Relaxed structures from a DFT study of Ni on Si's site at the Frank partial of interstitial type in Si (Fd-3m)

They can include metastable forms and reference structures, such as a clean host or a free molecule. Learned potentials proposed many of the starting structures, and made any amorphous part.

The defect in the dipole's cell (NiSi623, charge -2), relaxed in r2SCAN:
624
Lattice="20.0514 -20.3168 -0.0005 20.2121 20.3168 -0.0013 0 0 15.3992" pbc="T T T"
Si 25.354 -12.389 0.016
Si 18.649 -9.763 0.019
Si 14.115 -9.169 0.007
Si 20.898 -9.008 0.036
Si 14.14 -6.775 0.043
Si 25.567 6.79 0.036
Si 18.798 9.02 0.034
Si 25.58 9.182 0
Si 21.047 9.772 0.014
Si 14.332 12.398 0.019
Si 25.375 -10.046 0.05
Si 27.658 -9.514 0.09
Si 27.664 -7.134 0.104
Si 20.934 -6.656 0.071
Si 29.928 -6.557 0.101
Si 23.213 -5.961 0.088
Si 16.375 -5.899 0.064
Si 23.275 -3.585 0.122
Si 16.394 -3.518 0.112
Si 11.804 -2.813 0.118
Si 18.674 -2.737 0.118
Si 21.049 2.75 0.115
Si 27.863 2.788 0.071
Si 23.329 3.529 0.106
Si 16.456 3.602 0.13
Si 23.334 5.91 0.057
Si 16.497 5.978 0.092
Si 9.775 6.563 0.124
Si 18.777 6.668 0.07
Si 12.041 7.144 0.11
Si 12.036 9.525 0.091
Si 14.321 10.055 0.052
Si 29.914 -4.173 0.194
Si 25.56 -2.865 0.154
Si 18.728 -0.364 0.181
Si 25.521 -0.439 0.203
Si 21.008 0.377 0.177
Si 14.168 2.894 0.16
Si 9.756 4.166 0.172
Si 14.18 0.472 0.273
Si 11.918 -0.295 0.424
Si 27.755 0.287 0.499
Si 8.295 -1.337 1.475
Si 6.007 -1.134 1.602
Si 31.094 1.194 1.604
Si 33.636 -1.133 1.742
Si 5.945 1.127 1.659
Si 33.45 1.119 1.681
Si 3.834 1.957 1.746
Si 22.076 18.352 1.74
Si 19.723 -19.147 1.763
Si 17.547 -16.001 1.849
Si 6.385 -4.765 1.842
Si 8.504 -3.633 1.84
Si 35.77 -1.936 1.775
Si 37.783 1.972 1.75
Si 22.125 16.01 1.838
Si 19.928 19.159 1.764
Si 24.111 -16.06 1.872
Si 19.742 -15.204 1.862
Si 26.439 -13.249 1.94
Si 19.751 -12.871 1.901
Si 15.243 -12.25 1.895
Si 21.987 -12.137 1.919
Si 15.269 -9.887 1.928
Si 10.809 -9.577 1.894
Si 17.498 -9.023 1.946
Si 10.858 -7.197 1.889
Si 33.317 -4.737 1.9
Si 35.608 -4.245 1.876
Si 31.12 3.551 1.856
Si 6.357 4.742 1.897
Si 33.25 4.735 1.854
Si 33.269 7.074 1.875
Si 28.842 7.209 1.889
Si 22.196 9.032 1.941
Si 28.887 9.587 1.891
Si 24.424 9.893 1.921
Si 17.702 12.155 1.918
Si 24.43 12.25 1.887
Si 19.936 12.885 1.897
Si 26.614 13.226 1.867
Si 13.245 13.255 1.943
Si 19.93 15.217 1.858
Si 28.74 -10.437 2.019
Si 22.022 -9.799 1.956
Si 24.299 -9.16 1.975
Si 30.992 -7.491 2.023
Si 24.347 -6.79 2.003
Si 17.527 -6.658 1.984
Si 26.63 -6.141 2.021
Si 12.981 -6.033 1.97
Si 19.791 -5.879 1.999
Si 26.772 -3.72 2.035
Si 12.974 -3.596 2.033
Si 19.835 -3.514 2.037
Si 29.033 -2.876 2.045
Si 22.127 -2.781 2.048
Si 15.236 -2.737 2.044
Si 24.499 2.744 2.032
Si 19.893 3.527 2.036
Si 26.761 3.606 2.016
Si 19.921 5.892 1.998
Si 26.723 6.039 1.962
Si 13.107 6.208 2.038
Si 22.183 6.669 1.978
Si 15.389 6.826 2.013
Si 8.692 7.5 2.033
Si 15.409 9.189 1.98
Si 17.684 9.819 1.956
Si 10.955 10.449 2.019
Si 22.166 -0.404 2.109
Si 24.447 0.342 2.14
Si 17.584 0.42 2.113
Si 17.603 2.797 2.057
Si 10.791 3.157 2.132
Si 13.071 3.8 2.075
Ni 29.052 -0.521 2.204
Si 15.314 -0.341 2.17
Si 10.876 0.719 2.425
Si 8.822 -0.066 3.337
Si 5.027 -1.924 3.549
Si 30.714 -0.054 3.572
Si 7.146 1.598 3.579
Si 34.586 1.914 3.558
Si 20.741 -18.343 3.69
Si 32.495 -1.619 3.705
Si 2.871 -1.156 3.654
Si 36.819 -1.146 3.679
Si 2.829 1.157 3.67
Si 36.755 1.167 3.653
Si 18.909 18.357 3.689
Si 20.822 -16 3.782
Si 23.04 -15.26 3.8
Si 16.442 -15.239 3.775
Si 16.422 -12.914 3.813
Si 23.076 -12.946 3.84
Si 18.636 -12.1 3.828
Si 11.959 -10.233 3.821
Si 9.71 -6.54 3.804
Si 5.18 -4.213 3.757
Si 9.729 -4.149 3.788
Si 32.238 -3.911 3.839
Si 7.441 3.883 3.819
Si 29.968 4.185 3.805
Si 34.484 4.211 3.763
Si 29.993 6.566 3.809
Si 32.122 7.721 3.804
Si 25.581 9.182 3.849
Si 27.743 10.25 3.817
Si 21.049 12.113 3.825
Si 27.786 12.615 3.796
Si 23.261 12.924 3.808
Si 16.61 12.959 3.84
Si 23.223 15.246 3.768
Si 16.636 15.274 3.8
Si 18.851 16.013 3.778
Si 25.356 -12.385 3.865
Si 25.378 -10.041 3.897
Si 18.654 -9.757 3.866
Si 27.661 -9.505 3.938
Si 14.118 -9.165 3.855
Si 20.905 -9.001 3.882
Si 27.667 -7.121 3.941
Si 14.141 -6.773 3.891
Si 20.946 -6.648 3.917
Si 23.229 -5.951 3.928
Si 16.376 -5.898 3.912
Si 29.91 -4.118 3.916
Si 23.335 3.528 3.945
Si 23.336 5.91 3.905
Si 16.497 5.979 3.941
Si 18.777 6.669 3.919
Si 25.569 6.79 3.882
Si 18.798 9.02 3.883
Si 12.035 9.526 3.941
Si 21.047 9.772 3.863
Si 14.321 10.056 3.903
Si 14.332 12.399 3.868
Si 29.923 -6.517 3.953
Si 23.306 -3.571 3.957
Si 16.396 -3.517 3.96
Si 25.61 -2.866 3.952
Si 11.803 -2.813 3.968
Si 18.677 -2.737 3.965
Si 18.732 -0.364 4.029
Si 25.744 -0.449 4.017
Si 28.112 0.348 4.045
Si 21.014 0.376 4.019
Si 21.054 2.75 3.962
Si 27.936 2.848 3.97
Si 14.168 2.894 4.009
Si 16.456 3.602 3.979
Si 9.754 4.166 4.022
Si 9.775 6.564 3.974
Si 12.04 7.144 3.96
Si 14.179 0.472 4.122
Si 11.916 -0.295 4.274
Si 8.293 -1.336 5.325
Si 31.415 1.357 5.379
Si 6.005 -1.134 5.452
Si 5.942 1.128 5.509
Si 33.691 1.142 5.506
Si 19.718 -19.145 5.608
Si 35.854 -1.951 5.621
Si 33.75 -1.121 5.575
Si 3.831 1.958 5.595
Si 37.776 1.975 5.59
Si 22.073 18.354 5.588
Si 19.924 19.16 5.611
Si 24.111 -16.059 5.721
Si 17.545 -15.999 5.694
Si 19.741 -15.205 5.71
Si 13.081 -13.21 5.726
Si 19.749 -12.872 5.749
Si 15.262 -12.231 5.744
Si 10.81 -9.575 5.745
Si 10.858 -7.196 5.739
Si 6.385 -4.764 5.692
Si 35.623 -4.251 5.728
Si 8.504 -3.632 5.69
Si 31.191 3.655 5.707
Si 6.356 4.743 5.747
Si 33.304 4.782 5.705
Si 28.84 7.216 5.742
Si 28.886 9.593 5.744
Si 24.43 12.25 5.736
Si 19.936 12.886 5.746
Si 26.614 13.226 5.716
Si 19.931 15.218 5.707
Si 22.125 16.012 5.687
Si 26.44 -13.247 5.789
Si 21.985 -12.141 5.767
Si 15.278 -9.873 5.777
Si 22.016 -9.804 5.805
Si 24.292 -9.171 5.824
Si 17.507 -9.014 5.794
Si 17.533 -6.651 5.831
Si 12.982 -6.033 5.819
Si 19.799 -5.873 5.844
Si 33.331 -4.745 5.757
Si 19.921 5.892 5.846
Si 26.718 6.056 5.818
Si 22.184 6.669 5.825
Si 22.196 9.032 5.79
Si 15.408 9.189 5.829
Si 17.684 9.819 5.805
Si 24.424 9.893 5.771
Si 17.702 12.155 5.767
Si 13.252 13.25 5.799
Si 28.74 -10.433 5.866
Si 30.995 -7.479 5.863
Si 24.325 -6.805 5.853
Si 26.606 -6.182 5.871
Si 26.661 -3.77 5.894
Si 12.973 -3.596 5.882
Si 19.845 -3.508 5.88
Si 28.938 -3.115 5.928
Si 22.143 -2.778 5.882
Si 15.236 -2.737 5.892
Si 22.215 -0.401 5.921
Si 24.522 0.347 5.925
Si 24.499 2.749 5.873
Si 17.604 2.797 5.905
Si 19.894 3.527 5.881
Si 26.744 3.627 5.867
Si 13.07 3.8 5.925
Si 13.107 6.207 5.888
Si 15.388 6.825 5.862
Si 8.693 7.503 5.883
Si 10.955 10.455 5.867
Si 15.313 -0.341 6.018
Si 17.583 0.42 5.958
Si 10.79 3.157 5.981
Si 28.824 -0.655 6.224
Si 10.873 0.718 6.275
Si 8.818 -0.065 7.188
Si 30.86 0.077 7.234
Si 5.025 -1.923 7.399
Si 7.14 1.598 7.43
Si 34.654 1.939 7.446
Si 20.735 -18.343 7.54
Si 32.538 -1.582 7.484
Si 2.869 -1.156 7.505
Si 36.844 -1.144 7.544
Si 2.825 1.158 7.519
Si 36.805 1.17 7.526
Si 20.82 -16.001 7.631
Si 23.038 -15.262 7.649
Si 16.46 -15.229 7.63
Si 5.179 -4.212 7.607
Si 9.729 -4.149 7.638
Si 29.966 4.167 7.649
Si 34.505 4.231 7.624
Si 27.785 12.617 7.647
Si 23.222 15.247 7.617
Si 18.857 16.012 7.631
Si 18.928 18.355 7.55
Si 16.429 -12.907 7.665
Si 23.075 -12.947 7.69
Si 25.355 -12.387 7.715
Si 18.641 -12.098 7.679
Si 11.957 -10.235 7.671
Si 25.375 -10.043 7.748
Si 18.653 -9.756 7.717
Si 14.119 -9.166 7.705
Si 20.902 -9.005 7.733
Si 14.141 -6.773 7.74
Si 9.71 -6.539 7.654
Si 32.25 -3.874 7.674
Si 7.439 3.883 7.669
Si 29.986 6.556 7.659
Si 25.564 6.798 7.737
Si 32.121 7.717 7.653
Si 18.798 9.02 7.732
Si 25.579 9.188 7.701
Si 21.046 9.773 7.711
Si 27.742 10.253 7.669
Si 21.049 12.114 7.674
Si 14.336 12.394 7.722
Si 23.261 12.926 7.656
Si 16.614 12.957 7.693
Si 16.642 15.271 7.654
Si 27.66 -9.511 7.789
Si 27.66 -7.127 7.797
Si 20.935 -6.653 7.768
Si 29.923 -6.542 7.807
Si 23.215 -5.962 7.782
Si 16.378 -5.898 7.76
Si 29.933 -4.141 7.837
Si 23.268 -3.584 7.815
Si 16.398 -3.517 7.807
Si 25.557 -2.876 7.831
Si 11.803 -2.814 7.817
Si 18.681 -2.737 7.808
Si 21.035 0.375 7.843
Si 21.052 2.749 7.807
Si 27.894 2.832 7.81
Si 23.33 3.526 7.791
Si 16.456 3.601 7.826
Si 23.334 5.91 7.753
Si 16.497 5.978 7.789
Si 9.774 6.563 7.823
Si 18.776 6.669 7.767
Si 12.039 7.145 7.809
Si 12.035 9.528 7.789
Si 14.322 10.052 7.755
Si 25.55 -0.451 7.939
Si 18.745 -0.365 7.863
Si 14.168 2.892 7.857
Si 9.754 4.166 7.871
Si 14.178 0.471 7.969
Si 11.915 -0.296 8.122
Si 27.806 0.312 8.103
Si 8.29 -1.336 9.175
Si 31.382 1.343 9.216
Si 6.001 -1.133 9.304
Si 33.667 1.148 9.346
Si 33.729 -1.114 9.413
Si 5.936 1.128 9.361
Si 3.822 1.956 9.45
Si 22.082 18.353 9.444
Si 19.734 -19.145 9.472
Si 6.384 -4.763 9.543
Si 8.503 -3.632 9.54
Si 35.838 -1.946 9.466
Si 37.799 1.978 9.464
Si 22.128 16.011 9.539
Si 19.935 19.16 9.471
Si 24.108 -16.061 9.572
Si 17.552 -15.996 9.551
Si 19.747 -15.204 9.564
Si 13.077 -13.212 9.577
Si 26.438 -13.249 9.639
Si 19.751 -12.872 9.601
Si 15.26 -12.234 9.594
Si 21.985 -12.142 9.619
Si 15.274 -9.876 9.628
Si 10.811 -9.576 9.595
Si 17.503 -9.018 9.645
Si 10.86 -7.196 9.589
Si 33.326 -4.733 9.602
Si 35.621 -4.248 9.576
Si 31.181 3.644 9.554
Si 6.354 4.742 9.597
Si 33.299 4.778 9.557
Si 28.84 7.212 9.593
Si 22.194 9.033 9.639
Si 28.888 9.591 9.593
Si 24.419 9.9 9.62
Si 17.705 12.153 9.619
Si 24.427 12.255 9.586
Si 19.939 12.884 9.598
Si 26.613 13.228 9.567
Si 13.25 13.258 9.643
Si 19.934 15.216 9.559
Si 28.739 -10.436 9.718
Si 22.012 -9.806 9.656
Si 24.288 -9.177 9.676
Si 30.996 -7.486 9.722
Si 24.315 -6.813 9.706
Si 17.526 -6.656 9.683
Si 26.595 -6.194 9.728
Si 12.983 -6.033 9.669
Si 19.789 -5.88 9.697
Si 12.975 -3.596 9.731
Si 19.827 -3.516 9.733
Si 22.115 -2.785 9.744
Si 15.238 -2.737 9.74
Si 24.472 2.75 9.73
Si 19.89 3.527 9.728
Si 26.731 3.613 9.724
Si 19.918 5.892 9.694
Si 26.716 6.051 9.664
Si 13.108 6.205 9.736
Si 22.18 6.67 9.673
Si 15.39 6.822 9.712
Si 8.691 7.5 9.733
Si 15.411 9.185 9.679
Si 17.686 9.817 9.656
Si 10.954 10.45 9.717
Si 26.632 -3.784 9.757
Si 28.911 -3.144 9.811
Si 22.136 -0.407 9.795
Si 17.587 0.419 9.797
Si 24.399 0.352 9.832
Si 17.602 2.796 9.752
Si 10.791 3.156 9.83
Si 13.072 3.798 9.773
Si 15.316 -0.341 9.861
Si 28.811 -0.705 10.11
Si 10.876 0.717 10.124
Si 8.822 -0.065 11.036
Si 30.843 0.074 11.081
Si 5.025 -1.922 11.254
Si 32.523 -1.587 11.327
Si 7.144 1.598 11.277
Si 34.62 1.931 11.304
Si 20.731 -18.345 11.409
Si 2.868 -1.156 11.363
Si 36.828 -1.145 11.393
Si 2.822 1.157 11.38
Si 36.779 1.169 11.377
Si 18.916 18.356 11.4
Si 20.82 -16.002 11.486
Si 23.038 -15.263 11.501
Si 16.453 -15.234 11.482
Si 16.424 -12.911 11.517
Si 23.073 -12.949 11.542
Si 18.637 -12.101 11.53
Si 11.956 -10.238 11.522
Si 9.71 -6.54 11.504
Si 5.179 -4.212 11.459
Si 9.73 -4.149 11.487
Si 32.242 -3.879 11.524
Si 7.44 3.883 11.518
Si 29.958 4.155 11.501
Si 34.496 4.224 11.478
Si 29.985 6.548 11.509
Si 32.118 7.713 11.505
Si 25.576 9.19 11.545
Si 27.742 10.251 11.518
Si 21.049 12.113 11.526
Si 27.786 12.616 11.496
Si 23.261 12.925 11.509
Si 16.614 12.958 11.541
Si 23.222 15.247 11.471
Si 16.64 15.272 11.503
Si 18.855 16.013 11.48
Si 25.353 -12.39 11.566
Si 25.373 -10.046 11.6
Si 18.649 -9.76 11.567
Si 27.658 -9.516 11.64
Si 14.117 -9.168 11.556
Si 20.898 -9.009 11.584
Si 14.139 -6.775 11.592
Si 20.929 -6.657 11.619
Si 23.207 -5.968 11.636
Si 16.374 -5.9 11.612
Si 23.313 3.535 11.646
Si 23.327 5.916 11.602
Si 16.498 5.976 11.64
Si 18.777 6.667 11.619
Si 25.558 6.801 11.58
Si 18.799 9.019 11.584
Si 12.037 9.521 11.637
Si 21.047 9.771 11.563
Si 14.322 10.052 11.601
Si 14.336 12.395 11.567
Si 27.655 -7.133 11.653
Si 29.919 -6.552 11.664
Si 29.927 -4.153 11.716
Si 23.254 -3.591 11.669
Si 16.392 -3.519 11.66
Si 25.539 -2.883 11.694
Si 11.805 -2.814 11.667
Si 18.671 -2.739 11.665
Si 18.713 -0.366 11.721
Si 20.983 0.377 11.711
Si 21.037 2.751 11.659
Si 27.88 2.822 11.662
Si 14.169 2.893 11.708
Si 16.458 3.6 11.678
Si 9.754 4.165 11.721
Si 9.775 6.562 11.673
Si 12.041 7.14 11.656
Si 25.513 -0.457 11.788
Si 14.185 0.471 11.818
Si 11.921 -0.296 11.971
Si 27.77 0.295 11.96
Si 8.296 -1.336 13.024
Si 31.329 1.319 13.1
Si 6.009 -1.134 13.153
Si 5.947 1.128 13.21
Si 33.622 1.14 13.204
Si 19.7 -19.146 13.33
Si 35.819 -1.944 13.316
Si 33.704 -1.121 13.271
Si 3.836 1.957 13.298
Si 37.752 1.97 13.331
Si 22.067 18.354 13.297
Si 19.915 19.159 13.327
Si 24.111 -16.06 13.423
Si 17.54 -16.003 13.405
Si 19.738 -15.209 13.415
Si 13.073 -13.221 13.429
Si 15.255 -12.238 13.446
Si 10.809 -9.578 13.445
Si 10.858 -7.198 13.439
Si 6.386 -4.764 13.392
Si 35.618 -4.248 13.423
Si 8.505 -3.632 13.389
Si 31.169 3.629 13.409
Si 6.357 4.742 13.447
Si 33.287 4.768 13.41
Si 28.839 7.206 13.444
Si 28.887 9.585 13.442
Si 24.43 12.25 13.437
Si 19.936 12.886 13.448
Si 26.614 13.227 13.417
Si 19.93 15.218 13.41
Si 22.124 16.012 13.39
Si 26.439 -13.249 13.49
Si 19.745 -12.877 13.453
Si 21.98 -12.146 13.469
Si 15.273 -9.88 13.479
Si 22.009 -9.811 13.507
Si 24.284 -9.181 13.527
Si 17.501 -9.02 13.496
Si 17.525 -6.658 13.534
Si 12.981 -6.034 13.52
Si 19.788 -5.881 13.549
Si 33.326 -4.739 13.45
Si 19.919 5.892 13.547
Si 26.709 6.056 13.502
Si 22.182 6.669 13.529
Si 22.196 9.032 13.491
Si 15.409 9.188 13.529
Si 17.684 9.819 13.506
Si 24.423 9.893 13.471
Si 17.702 12.155 13.47
Si 13.251 13.252 13.488
Si 28.74 -10.438 13.569
Si 31 -7.502 13.572
Si 24.312 -6.818 13.559
Si 26.59 -6.199 13.582
Si 26.626 -3.793 13.614
Si 12.974 -3.596 13.582
Si 19.827 -3.517 13.587
Si 22.115 -2.785 13.602
Si 15.236 -2.738 13.593
Si 22.121 -0.406 13.639
Si 17.602 2.797 13.607
Si 24.464 2.754 13.572
Si 19.891 3.527 13.586
Si 26.717 3.629 13.568
Si 13.072 3.799 13.624
Si 13.108 6.207 13.587
Si 15.39 6.824 13.562
Si 8.692 7.5 13.583
Si 10.958 10.44 13.562
Si 28.9 -3.154 13.684
Si 15.313 -0.341 13.719
Si 17.581 0.42 13.662
Si 24.374 0.357 13.679
Si 10.791 3.156 13.68
Si 28.717 -0.72 13.985
Si 10.879 0.718 13.973
Si 8.825 -0.066 14.886
Si 30.76 -0.003 14.942
Si 5.029 -1.924 15.099
Si 7.149 1.598 15.128
Si 20.742 -18.344 15.244
Si 32.485 -1.611 15.177
Si 2.873 -1.156 15.206
Si 2.83 1.157 15.221
Si 36.715 1.165 15.246
Si 34.53 1.901 15.197
Si 20.821 -16.002 15.333
Si 16.437 -15.244 15.333
Si 5.18 -4.213 15.307
Si 9.73 -4.149 15.338
Si 36.796 -1.147 15.253
Si 29.932 4.138 15.347
Si 34.478 4.205 15.333
Si 27.786 12.615 15.345
Si 23.223 15.245 15.318
Si 18.849 16.014 15.331
Si 18.892 18.358 15.255
Si 23.038 -15.262 15.35
Si 16.417 -12.919 15.368
Si 23.074 -12.948 15.391
Si 18.631 -12.105 15.381
Si 11.956 -10.24 15.371
Si 9.71 -6.54 15.353
Si 32.223 -3.904 15.364
Si 7.441 3.883 15.368
Si 29.988 6.535 15.358
Si 32.113 7.711 15.353
Si 27.742 10.25 15.367
Si 21.049 12.113 15.375
Si 23.262 12.924 15.358
Si 16.609 12.96 15.392
Si 16.635 15.276 15.355
